Relaxed structures from a DFT study of an adlayer of acac on Sc/Si-terminated ScSi(010) (axes c < a < b)

They can include metastable forms and reference structures, such as a clean host or a free molecule. Learned potentials proposed many of the starting structures, and made any amorphous part.

A slab (C35H49O14Sc44Si44), relaxed in rev-vdW-DF2 with the first 44 atoms held:
186
Lattice="13.552 0 0 -4.034 11.804 0 0 0 27.5" pbc="T T F"
Sc 0.741 0.536 6
Sc 8.998 1.61 6
Sc 3.703 2.683 6
Sc 11.96 3.756 6
Sc 6.666 4.829 6
Sc 1.371 5.902 6
Sc 9.628 6.975 6
Sc 4.334 8.048 6
Sc -0.961 9.121 6
Sc 7.296 10.194 6
Sc 2.001 11.267 6
Si 3.388 0 6.562
Si 11.645 1.073 6.562
Si 6.35 2.146 6.562
Si 1.056 3.219 6.562
Si 9.313 4.292 6.562
Si 4.018 5.365 6.562
Si -1.276 6.439 6.562
Si 6.981 7.512 6.562
Si 1.686 8.585 6.562
Si 9.943 9.658 6.562
Si 4.649 10.731 6.562
Si 10.164 0 8.182
Si 4.869 1.073 8.182
Si -0.425 2.146 8.182
Si 7.832 3.219 8.182
Si 2.537 4.292 8.182
Si 10.794 5.365 8.182
Si 5.5 6.439 8.182
Si 0.205 7.512 8.182
Si 8.462 8.585 8.182
Si 3.167 9.658 8.182
Si -2.127 10.731 8.182
Sc 7.517 0.536 8.744
Sc 2.222 1.61 8.744
Sc 10.479 2.683 8.744
Sc 5.184 3.756 8.744
Sc -0.11 4.829 8.744
Sc 8.147 5.902 8.744
Sc 2.852 6.975 8.744
Sc -2.442 8.048 8.744
Sc 5.815 9.121 8.744
Sc 0.52 10.194 8.744
Sc 8.777 11.267 8.744
Sc 2.525 4.273 10.923
Sc 10.767 5.354 10.939
Sc 5.51 6.451 10.92
Sc 0.199 7.499 10.904
Sc 4.869 1.077 10.957
Sc -0.454 2.135 10.956
Sc 7.797 3.225 10.962
Sc 8.513 8.6 10.958
Sc 3.196 9.684 10.956
Sc -2.116 10.712 10.977
Sc 6.13 11.798 10.987
Si 2.853 6.98 11.392
Si 8.796 11.285 11.427
Si 7.505 0.538 11.529
Si 2.202 1.62 11.522
Si 10.428 2.659 11.461
Si 5.161 3.771 11.518
Si -0.137 4.804 11.504
Si 8.146 5.931 11.531
Si -2.43 8.013 11.514
Si 5.853 9.141 11.546
Si 0.56 10.181 11.51
Si 11.851 3.667 13.033
Si 1.425 5.93 12.953
Si 4.265 8.018 12.98
Si 0.659 0.551 13.079
Si 8.98 1.591 13.112
Si 3.678 2.698 13.135
Si 6.62 4.885 13.108
Si -0.886 9.006 13.064
Si 7.501 10.224 13.067
Si 9.656 7.001 13.176
Si 2.04 11.246 13.161
Sc -0.675 11.76 13.605
Sc 9.255 4.31 13.736
Sc 3.966 5.406 13.746
Sc -1.203 6.31 13.705
Sc 6.95 7.59 13.697
Sc 6.335 2.225 13.843
Sc 0.991 3.3 13.95
Sc 1.714 8.513 13.853
Sc 11.525 1.054 14.148
Sc -3.294 9.67 14.169
Sc 4.87 10.629 14.167
O -0.11 4.85 15.035
O 5.804 8.849 15.081
O -1.753 10.915 15.211
O 6.344 11.607 15.617
O 8.785 4.495 15.666
O 3.601 5.737 15.671
H 6.112 6.255 15.813
O 1.587 8.036 15.803
O 12.088 2.018 15.931
O 6.428 2.564 15.856
O 1.589 2.861 15.883
O 3.74 10.52 15.927
H 0.77 11.542 16.027
H 11.297 5.779 16.11
H -0.997 7.079 16.131
O 10.234 8.924 16.149
H 0.617 0.451 16.168
H 8.366 1.345 16.236
H 7.5 7.353 16.215
H 3.654 1.095 16.253
C -0.276 5.055 16.316
C 5.609 8.298 16.25
H 8.661 11.253 16.308
C -1.262 10.954 16.418
C 6.452 7.095 16.459
C 3.919 0.08 16.608
H 9.825 2.293 16.574
C -1.301 6.103 16.576
C 10.027 0.188 16.834
C 13.314 0.21 16.816
C 9.224 1.435 16.914
C 8.387 4.73 16.859
C 3.366 5.793 16.94
H 9.343 6.641 16.909
C 12.522 1.456 17.018
C 1.661 7.674 17.046
C 3.89 9.883 17.038
C 6.641 2.898 17.083
C 1.278 3.289 17.065
H 4.224 3.89 17.235
C 4.714 8.761 17.194
C 0.408 4.361 17.301
C -2.796 9.233 17.287
C -1.784 10.196 17.447
C 7.433 3.955 17.534
H 6.443 6.744 17.494
O 7.636 9.47 17.467
C 9.028 5.851 17.602
H -1.506 6.254 17.639
C 2.477 6.667 17.566
H 4.208 0.141 17.661
H 0.628 9.424 17.714
C 4.148 4.837 17.782
H -3.92 11.58 17.757
H 8.887 1.642 17.936
H 5.179 5.196 17.919
H 6.278 1.012 17.977
H -0.246 7.935 18.009
C 0.758 8.383 18.016
H 2.143 10.705 17.98
C 6.301 11.358 18.022
H 4.898 2.11 18.078
C 5.991 2.056 18.145
O 11.082 3.879 18.082
H 9.915 5.436 18.108
H 1.574 1.477 18.172
C 1.872 2.534 18.226
H 2.968 2.557 18.174
H 4.705 8.255 18.158
C 3.168 10.423 18.242
C 12.322 1.883 18.331
H 0.198 4.63 18.335
C 7.068 10.184 18.307
H 8.36 6.268 18.366
H -1.38 10.348 18.447
H 9.212 8.38 18.479
C 10.293 8.539 18.538
H 7.36 4.165 18.603
H 2.396 6.531 18.646
H 3.69 11.328 18.586
H 10.786 7.562 18.656
C 11.605 3.01 18.809
H 3.701 4.677 18.772
H 9.963 0.077 18.906
H 1.14 8.335 19.045
H 12.74 1.22 19.092
H 3.152 9.701 19.069
H 6.298 2.357 19.154
H 1.55 2.944 19.191
H -3.017 9.143 19.424
C 7.173 9.825 19.79
H 7.398 8.757 19.905
C 11.505 3.187 20.322
H 6.253 10.073 20.34
H 7.996 10.4 20.251
H 10.452 3.357 20.595
H 12.061 4.093 20.617
H 11.895 2.332 20.891

A slab (C35H49O14Sc44Si44), relaxed in rev-vdW-DF2 with the first 44 atoms held:
186
Lattice="13.552 0 0 -4.034 11.804 0 0 0 27.5" pbc="T T F"
Sc 0.741 0.536 6
Sc 8.998 1.61 6
Sc 3.703 2.683 6
Sc 11.96 3.756 6
Sc 6.666 4.829 6
Sc 1.371 5.902 6
Sc 9.628 6.975 6
Sc 4.334 8.048 6
Sc -0.961 9.121 6
Sc 7.296 10.194 6
Sc 2.001 11.267 6
Si 3.388 0 6.562
Si 11.645 1.073 6.562
Si 6.35 2.146 6.562
Si 1.056 3.219 6.562
Si 9.313 4.292 6.562
Si 4.018 5.365 6.562
Si -1.276 6.439 6.562
Si 6.981 7.512 6.562
Si 1.686 8.585 6.562
Si 9.943 9.658 6.562
Si 4.649 10.731 6.562
Si 10.164 0 8.182
Si 4.869 1.073 8.182
Si -0.425 2.146 8.182
Si 7.832 3.219 8.182
Si 2.537 4.292 8.182
Si 10.794 5.365 8.182
Si 5.5 6.439 8.182
Si 0.205 7.512 8.182
Si 8.462 8.585 8.182
Si 3.167 9.658 8.182
Si -2.127 10.731 8.182
Sc 7.517 0.536 8.744
Sc 2.222 1.61 8.744
Sc 10.479 2.683 8.744
Sc 5.184 3.756 8.744
Sc -0.11 4.829 8.744
Sc 8.147 5.902 8.744
Sc 2.852 6.975 8.744
Sc -2.442 8.048 8.744
Sc 5.815 9.121 8.744
Sc 0.52 10.194 8.744
Sc 8.777 11.267 8.744
Sc 2.53 4.282 10.93
Sc 10.77 5.338 10.936
Sc 5.501 6.464 10.908
Sc 0.207 7.503 10.909
Sc 4.878 1.083 10.983
Sc -0.438 2.141 10.957
Sc 7.794 3.213 10.964
Sc 8.506 8.616 10.964
Sc 3.189 9.681 10.96
Sc -2.109 10.721 10.972
Sc 6.138 11.79 10.974
Si 10.444 2.648 11.436
Si 2.855 6.984 11.403
Si 8.809 11.292 11.436
Si 7.504 0.524 11.515
Si 2.217 1.628 11.524
Si 5.149 3.774 11.515
Si -0.126 4.795 11.531
Si 8.143 5.932 11.478
Si -2.432 8.016 11.496
Si 0.561 10.192 11.528
Si 5.85 9.154 11.567
Si 6.601 4.941 13.041
Si 1.435 5.942 12.98
Si 4.273 8.023 12.992
Si 0.664 0.605 13.075
Si 9.041 1.513 13.059
Si 11.853 3.594 13.07
Si 9.627 6.971 13.13
Si -0.895 9.021 13.058
Si 7.466 10.3 13.095
Si 3.686 2.695 13.159
Si 2.046 11.267 13.18
Sc 9.231 4.242 13.609
Sc -1.236 6.347 13.628
Sc 6.951 7.613 13.689
Sc -0.715 11.747 13.66
Sc 3.989 5.416 13.778
Sc 1.714 8.529 13.908
Sc 6.434 2.301 13.981
Sc 1.024 3.368 14.04
Sc 10.154 9.674 14.029
Sc 4.87 10.485 14.256
Sc 11.502 1.083 14.692
O -0.239 4.919 14.994
O 7.91 3.479 15.107
O 5.964 8.772 15.214
O -1.888 10.796 15.193
O 3.762 5.82 15.7
H 8.867 5.851 15.665
H 11.197 6.169 15.772
O 6.131 11.569 15.802
O 1.489 8.024 15.853
O 9.948 8.769 15.919
O 3.658 10.098 15.939
O 5.753 2.122 15.968
H -1.004 7.338 15.959
O 13.029 0.812 16.061
O 1.591 3.218 16.058
H 0.747 10.988 16.057
H 8.622 1.779 16.222
C -0.446 5.28 16.236
H 6.76 6.435 16.214
H 3.768 0.626 16.317
O 10.917 2.524 16.261
C 7.896 4.046 16.284
H 9.935 4.563 16.299
C 8.963 5.064 16.444
C -1.432 6.386 16.353
H 7.967 7.762 16.433
C -1.345 10.569 16.355
C 5.943 8.373 16.464
H 7.599 0.386 16.553
C -0.121 11.379 16.631
C 6.991 7.371 16.769
C 8.452 0.966 16.932
C 9.676 0.135 16.981
C 3.587 5.981 16.972
C 6.089 2.605 17.117
C 1.665 7.667 17.089
C -3.017 8.885 17.061
C 3.943 9.655 17.122
C 1.246 3.769 17.175
C -0.341 1.109 17.301
C 7.042 3.625 17.287
C 0.237 4.739 17.302
C -1.887 9.684 17.273
H 8.952 5.545 17.425
H -1.743 6.576 17.383
C 5.016 8.796 17.393
H 1.718 0.624 17.523
C 11.281 2.614 17.493
H 4.44 4.157 17.641
H 5.549 5.508 17.638
C 2.623 6.78 17.579
O 7.913 10.141 17.675
H 0.148 11.382 17.693
H 7.057 7.121 17.836
H 8.209 1.371 17.919
C 4.516 5.23 17.862
C 0.765 0.438 18.034
C 12.404 1.983 18.018
H 9.83 7.064 17.988
H 0.557 9.293 17.953
H 2.167 10.536 17.96
H -3.456 11.164 18.014
H -0.241 7.733 18.089
C 0.735 8.231 18.13
H 4.431 1.775 18.233
H 2.715 2.61 18.24
C 10.004 8.115 18.244
C 6.178 11.648 18.212
H 9.397 3.33 18.286
H 7.17 4.054 18.282
H 0.017 5.119 18.301
H -1.458 9.681 18.272
C 3.145 10.173 18.289
C 5.5 1.978 18.355
C 1.94 3.352 18.446
H 10.748 4.483 18.443
H 5.133 8.434 18.416
H 5.994 1.01 18.545
C 10.47 3.417 18.484
H 9.039 8.556 18.529
C 7.289 10.798 18.518
H 2.626 6.704 18.668
H 3.686 11.015 18.749
H 2.39 4.222 18.941
H 4.32 5.403 18.929
H 9.711 0.309 19.065
H 0.834 0.774 19.076
H 12.623 2.131 19.074
H 1.136 8.097 19.142
H 10.696 8.166 19.096
H 3.021 9.406 19.065
H 5.649 2.615 19.238
H 1.214 2.924 19.152
H 10.678 3.063 19.502
C 7.652 10.67 19.997
H 8.717 10.429 20.106
H 7.069 9.842 20.436
H 7.417 11.581 20.567

A slab (C35H49O14Sc44Si44), relaxed in rev-vdW-DF2 with the first 44 atoms held:
186
Lattice="13.552 0 0 -4.034 11.804 0 0 0 27.5" pbc="T T F"
Sc 0.741 0.536 6
Sc 8.998 1.61 6
Sc 3.703 2.683 6
Sc 11.96 3.756 6
Sc 6.666 4.829 6
Sc 1.371 5.902 6
Sc 9.628 6.975 6
Sc 4.334 8.048 6
Sc -0.961 9.121 6
Sc 7.296 10.194 6
Sc 2.001 11.267 6
Si 3.388 0 6.562
Si 11.645 1.073 6.562
Si 6.35 2.146 6.562
Si 1.056 3.219 6.562
Si 9.313 4.292 6.562
Si 4.018 5.365 6.562
Si -1.276 6.439 6.562
Si 6.981 7.512 6.562
Si 1.686 8.585 6.562
Si 9.943 9.658 6.562
Si 4.649 10.731 6.562
Si 10.164 0 8.182
Si 4.869 1.073 8.182
Si -0.425 2.146 8.182
Si 7.832 3.219 8.182
Si 2.537 4.292 8.182
Si 10.794 5.365 8.182
Si 5.5 6.439 8.182
Si 0.205 7.512 8.182
Si 8.462 8.585 8.182
Si 3.167 9.658 8.182
Si -2.127 10.731 8.182
Sc 7.517 0.536 8.744
Sc 2.222 1.61 8.744
Sc 10.479 2.683 8.744
Sc 5.184 3.756 8.744
Sc -0.11 4.829 8.744
Sc 8.147 5.902 8.744
Sc 2.852 6.975 8.744
Sc -2.442 8.048 8.744
Sc 5.815 9.121 8.744
Sc 0.52 10.194 8.744
Sc 8.777 11.267 8.744
Sc 2.53 4.282 10.93
Sc 10.77 5.338 10.936
Sc 5.5 6.464 10.908
Sc 0.206 7.503 10.909
Sc 4.877 1.082 10.983
Sc -0.438 2.141 10.957
Sc 7.794 3.213 10.964
Sc 8.505 8.616 10.963
Sc 3.188 9.681 10.96
Sc -2.109 10.72 10.972
Sc 6.137 11.79 10.974
Si 10.443 2.647 11.436
Si 2.855 6.983 11.403
Si 8.808 11.292 11.436
Si 7.503 0.524 11.514
Si 2.217 1.628 11.523
Si 5.149 3.773 11.515
Si -0.126 4.795 11.531
Si 8.143 5.932 11.477
Si -2.432 8.016 11.496
Si 0.56 10.191 11.528
Si 5.85 9.154 11.567
Si 6.601 4.941 13.041
Si 1.435 5.942 12.98
Si 4.272 8.022 12.992
Si 0.664 0.604 13.074
Si 9.04 1.513 13.058
Si 11.852 3.594 13.07
Si 9.626 6.97 13.131
Si -0.895 9.021 13.058
Si 7.465 10.3 13.095
Si 3.685 2.695 13.158
Si 2.045 11.267 13.179
Sc 9.231 4.242 13.609
Sc -1.237 6.346 13.628
Sc 6.951 7.612 13.688
Sc -0.716 11.746 13.66
Sc 3.989 5.415 13.779
Sc 1.714 8.529 13.908
Sc 6.433 2.301 13.98
Sc 1.024 3.367 14.04
Sc 10.154 9.673 14.028
Sc 4.869 10.485 14.255
Sc 11.497 1.084 14.689
O -0.24 4.918 14.993
O 7.909 3.478 15.107
O 5.963 8.772 15.213
O -1.888 10.794 15.193
O 3.765 5.819 15.702
H 8.865 5.85 15.669
H 11.194 6.165 15.769
O 6.127 11.569 15.8
O 1.487 8.022 15.853
O 9.947 8.767 15.918
O 3.656 10.095 15.938
O 5.75 2.12 15.966
H -1.009 7.336 15.958
O 13.027 0.819 16.053
O 1.592 3.22 16.058
H 0.749 10.976 16.058
H 8.616 1.776 16.223
C -0.449 5.278 16.235
H 6.759 6.435 16.213
H 3.775 0.619 16.314
O 10.911 2.522 16.261
C 7.893 4.044 16.285
H 9.933 4.561 16.303
C 8.96 5.062 16.448
C -1.436 6.383 16.352
H 7.967 7.762 16.431
C -1.344 10.565 16.355
C 5.943 8.373 16.463
H 7.596 0.382 16.553
C -0.118 11.371 16.629
C 6.992 7.371 16.767
C 8.447 0.963 16.932
C 9.673 0.133 16.98
C 3.588 5.981 16.974
C 6.085 2.603 17.115
C 1.663 7.664 17.089
C -3.019 8.884 17.061
C 3.941 9.653 17.121
C 1.246 3.769 17.175
C -0.341 1.114 17.294
C 7.039 3.622 17.287
C 0.234 4.738 17.302
C -1.888 9.682 17.273
H 8.947 5.542 17.429
H -1.749 6.572 17.381
C 5.016 8.795 17.392
H 1.719 0.63 17.507
C 11.277 2.612 17.492
H 4.442 4.159 17.649
H 5.551 5.51 17.641
C 2.622 6.778 17.579
O 7.916 10.145 17.668
H 0.15 11.376 17.692
H 7.058 7.122 17.834
H 8.204 1.366 17.919
C 4.517 5.233 17.866
C 0.769 0.443 18.022
C 12.402 1.982 18.014
H 9.828 7.063 17.987
H 0.554 9.288 17.955
H 2.165 10.531 17.96
H -3.452 11.169 18.002
H -0.245 7.728 18.085
C 0.731 8.226 18.129
H 4.426 1.771 18.228
H 2.714 2.612 18.242
C 10.001 8.114 18.243
C 6.177 11.647 18.21
H 9.392 3.324 18.288
H 7.166 4.05 18.282
H 0.013 5.118 18.301
H -1.46 9.678 18.272
C 3.143 10.169 18.289
C 5.495 1.975 18.352
C 1.938 3.354 18.447
H 10.743 4.477 18.449
H 5.133 8.433 18.415
H 5.989 1.007 18.542
C 10.465 3.411 18.486
H 9.035 8.555 18.526
C 7.292 10.801 18.513
H 2.624 6.703 18.668
H 3.683 11.011 18.749
H 2.388 4.225 18.942
H 4.321 5.409 18.933
H 9.71 0.306 19.064
H 0.842 0.778 19.064
H 12.624 2.13 19.071
H 1.131 8.089 19.142
H 10.692 8.166 19.096
H 3.02 9.401 19.064
H 5.642 2.611 19.236
H 1.213 2.926 19.153
H 10.674 3.053 19.504
C 7.659 10.675 19.991
H 8.724 10.429 20.096
H 7.074 9.851 20.435
H 7.431 11.589 20.558
